Relaxed structures: C2/m Ga2O3(100) on P-4m2 InGaAs2(001) [zincblende (100)]

2 cells of Ga2O3(100) on 2 of InGaAs2(001), with [010] along [110]; the film is strained by +0.5% and −4.0% in the plane and +2.0% along its normal. The learned potential PET-MAD placed the film on the substrate, for up to three pairs of terminations. DFT then relaxed up to 6 Å on each side of the interface, with the rest of the substrate held and the rest of the film rigid, and the same atoms of each slab alone.

The strained slab of C2/m Ga2O3(100) alone (32 Ga and 48 O atoms), relaxed in r2SCAN+rVV10:
80
Lattice="4.1287 4.1287 0 -4.1287 4.1287 0 0 0 35.84" pbc="T T F"
O -0.251 4.336 6.77
O -2.052 6.137 6.792
O 1.814 6.4 6.769
O 0.013 8.201 6.791
Ga -2.182 4.202 7.053
Ga -0.117 6.266 7.053
Ga 0.909 3.176 7.663
Ga 2.973 5.24 7.663
O -0.131 2.152 8.778
O 1.934 4.216 8.778
O -2.16 4.182 8.948
O -0.096 6.246 8.948
Ga -1.154 5.24 10.022
Ga 0.91 7.305 10.022
Ga -0.065 2.086 10.735
Ga 1.999 4.15 10.735
O 1.837 2.249 10.873
O -0.017 4.101 10.944
O 3.901 4.313 10.873
O 2.047 6.166 10.944
O -0.196 2.224 12.784
O 1.869 4.289 12.784
O -2.091 4.095 12.873
O -0.026 6.16 12.873
Ga -0.18 4.248 12.963
Ga 1.885 6.313 12.963
Ga 0.916 1.103 13.78
Ga 2.98 3.167 13.78
O 1.921 2.162 14.875
O -0.079 4.157 14.906
O 3.986 4.226 14.875
O 1.985 6.221 14.906
Ga -1.136 3.149 16.002
Ga 0.928 5.214 16.002
Ga 2.022 2.068 16.818
Ga 4.087 4.133 16.818
O -2.259 4.287 16.907
O -0.195 6.351 16.907
O -0.024 2.029 16.998
O 2.04 4.093 16.998
O 1.873 2.22 18.845
O 3.937 4.285 18.845
O -0.022 4.091 18.935
O 2.042 6.155 18.935
Ga -0.176 2.18 19.024
Ga 1.889 4.244 19.024
Ga -1.145 5.227 19.841
Ga 0.92 7.292 19.841
O -2.203 4.222 20.936
O -0.139 6.287 20.936
O -0.075 2.088 20.967
O 1.989 4.153 20.967
Ga 0.933 3.145 22.063
Ga 2.997 5.209 22.063
Ga -2.102 4.128 22.879
Ga -0.038 6.193 22.879
O -0.191 4.282 22.968
O 1.874 6.347 22.968
O -2.084 6.154 23.059
O -0.02 8.218 23.059
O -2.26 4.279 24.896
O -0.196 6.343 24.896
O 0.013 2.003 24.964
O 2.077 4.068 24.964
Ga 1.915 2.165 25.115
Ga 3.979 4.229 25.115
Ga -1.124 3.14 25.819
Ga 0.94 5.205 25.819
O -0.12 4.2 26.894
O 1.944 6.265 26.894
O 1.98 2.099 27.071
O 4.044 4.163 27.071
Ga 0.941 1.073 28.19
Ga 3.006 3.137 28.19
Ga -0.098 4.174 28.789
Ga 1.966 6.239 28.789
O -0.228 2.241 29.063
O -2.028 4.04 29.084
O 1.837 4.305 29.063
O 0.036 6.104 29.084

The interface (16 As, 40 Ga, 8 In and 48 O atoms), relaxed in r2SCAN+rVV10:
112
Lattice="4.1287 4.1287 0 -4.1287 4.1287 0 0 0 60.48" pbc="T T F"
In 0 0.005 7.144
As 0.001 2.473 7.393
As 0.002 5.793 7.395
Ga -2.065 2.064 8.844
Ga 2.063 2.063 8.844
As -2.076 4.127 10.242
As 2.077 4.128 10.24
In 0 0 11.839
In 0 4.129 11.839
As 0 2.064 13.441
As 0 6.193 13.441
Ga -2.064 2.064 14.803
Ga 2.064 2.064 14.803
As -2.064 4.129 16.166
As 2.064 4.129 16.166
In 0 0 17.768
In 0 4.129 17.768
As 0 2.064 19.369
As 0 6.193 19.369
Ga -2.064 2.064 20.732
Ga 2.064 2.064 20.732
As -2.064 4.129 22.095
As 2.064 4.129 22.095
In 0 0 23.697
In 0 4.129 23.697
As -0.002 2.082 25.294
As 0.005 6.18 25.291
Ga 2.071 2.102 26.67
Ga 2.064 6.17 26.687
As 2.51 4.127 28.087
As -2.376 4.155 28.133
In 0.082 4.114 28.636
O -0.299 4.374 30.9
O 1.967 2.085 30.993
O 1.651 6.452 30.957
O 3.97 4.162 31.055
Ga -2.359 4.278 31.051
Ga -0.263 6.384 31.279
Ga 0.815 3.222 31.922
Ga 2.811 5.338 31.885
O -0.276 2.238 32.989
O -2.268 4.248 33.048
O 1.802 4.296 33.008
O -0.213 6.293 33.144
Ga -1.291 5.28 34.189
Ga 0.812 7.389 34.166
Ga -0.19 2.154 34.946
O 1.715 2.307 35.05
Ga 1.884 4.215 34.951
O 3.793 4.376 35.049
O -0.145 4.168 35.141
O 1.923 6.243 35.134
O -0.322 2.298 36.978
O 1.742 4.362 36.978
O -2.217 4.169 37.068
O -0.153 6.233 37.068
Ga -0.306 4.322 37.158
Ga 1.758 6.386 37.158
Ga 0.789 1.176 37.974
Ga 2.853 3.241 37.974
O 1.795 2.235 39.069
O -0.206 4.23 39.1
O 3.859 4.3 39.069
O 1.859 6.295 39.1
Ga -1.262 3.223 40.196
Ga 0.802 5.287 40.196
Ga 1.896 2.142 41.012
Ga 3.96 4.206 41.012
O -2.386 4.36 41.101
O -0.321 6.424 41.101
O -0.15 2.103 41.192
O 1.914 4.167 41.192
O 1.746 2.294 43.039
O 3.811 4.358 43.039
O -0.149 4.165 43.129
O 1.916 6.229 43.129
Ga -0.302 2.253 43.219
Ga 1.762 4.318 43.219
Ga -1.271 5.301 44.035
Ga 0.793 7.365 44.035
O -2.33 4.296 45.13
O -0.265 6.36 45.13
O -0.202 2.162 45.161
O 1.863 4.226 45.161
Ga 0.806 3.218 46.257
Ga 2.87 5.283 46.257
Ga -2.228 4.202 47.073
Ga -0.164 6.266 47.073
O -0.317 4.356 47.162
O 1.747 6.42 47.162
O 1.918 2.098 47.253
O 3.982 4.163 47.253
O -2.387 4.352 49.09
O -0.322 6.416 49.09
O -0.113 2.077 49.158
O 1.951 4.141 49.158
Ga 1.789 2.238 49.309
Ga 3.853 4.303 49.309
Ga -1.251 3.214 50.013
Ga 0.813 5.278 50.013
O -0.246 4.274 51.088
O 1.818 6.338 51.088
O 1.853 2.172 51.266
O 3.918 4.237 51.266
Ga 0.815 1.146 52.384
Ga 2.879 3.211 52.384
Ga -0.224 4.248 52.984
Ga 1.84 6.312 52.984
O -0.354 2.314 53.257
O -2.155 4.113 53.278
O 1.71 4.379 53.257
O -0.09 6.178 53.278
